Relaxed surfaces of RbN5Zr4 (R-3m)

Miller indices refer to the conventional cell with roughly a = 3.3 Å, c = 43.5 Å. A slab's termination, or an adsorbate's site, needn't be the most stable one. Unless it was free, the lattice is the bulk crystal's, which may come from another functional.

A (0001) slab (10 N, 2 Rb and 8 Zr atoms), relaxed in r2SCAN:
20
Lattice="3.2843 0 0 0 5.6885 0 0 0 30.5612" pbc="T T F"
Rb 0 0.093 8.058
N 1.642 4.769 10.242
N 0 1.869 10.298
Zr 0 3.779 11.137
Zr 1.642 0.958 11.23
N 1.642 2.857 12.663
N 0 5.679 12.687
Zr 0 1.902 14.003
Zr 1.642 4.734 13.986
N 1.642 0.948 15.281
N 0 3.792 15.281
Zr 1.642 2.851 16.575
Zr 0 5.683 16.558
N 0 1.906 17.874
N 1.642 4.728 17.899
Zr 1.642 0.938 19.332
Zr 0 3.806 19.424
N 0 0.027 20.263
N 1.642 2.816 20.319
Rb 0 1.803 22.503

A (1 0 -1 10) slab (25 N, 5 Rb and 20 Zr atoms), relaxed in r2SCAN:
50
Lattice="3.2843 0 0 0 17.4596 0 0 0 26.3562" pbc="T T F"
Rb 1.642 6.584 7.745
N 0 9.226 7.97
Zr 1.642 10.413 8.264
N 0 12.32 8.392
N 0 15.366 8.472
N 0 1.088 8.581
Zr 1.642 13.798 8.554
N 0 4.078 8.747
Zr 1.642 16.958 8.718
Zr 1.642 2.717 8.757
N 1.642 10.609 10.368
Rb 0 8.131 10.629
Zr 0 11.918 10.674
N 1.642 13.67 10.678
Zr 0 15.351 10.82
Zr 0 1.003 10.925
N 1.642 2.694 10.892
Zr 0 4.482 10.87
N 1.642 16.909 10.88
N 1.642 5.772 11.131
N 0 12.185 12.793
Zr 1.642 13.51 13.07
Zr 1.642 16.844 13.113
N 0 1.007 13.178
Zr 1.642 2.631 13.244
N 0 4.261 13.197
Rb 1.642 9.737 13.178
N 0 15.214 13.16
Zr 1.642 5.964 13.286
N 0 7.29 13.564
N 1.642 13.702 15.226
Zr 0 1.012 15.432
N 1.642 2.566 15.476
Zr 0 4.124 15.536
Zr 0 14.992 15.486
N 1.642 16.78 15.464
N 1.642 5.804 15.679
Zr 0 7.557 15.683
Rb 0 11.344 15.727
N 1.642 8.865 15.988
Zr 1.642 2.517 17.638
N 0 15.397 17.609
Zr 1.642 16.757 17.599
N 0 0.927 17.775
Zr 1.642 5.677 17.802
N 0 4.109 17.884
N 0 7.155 17.964
Zr 1.642 9.061 18.092
N 0 10.249 18.387
Rb 1.642 12.891 18.611
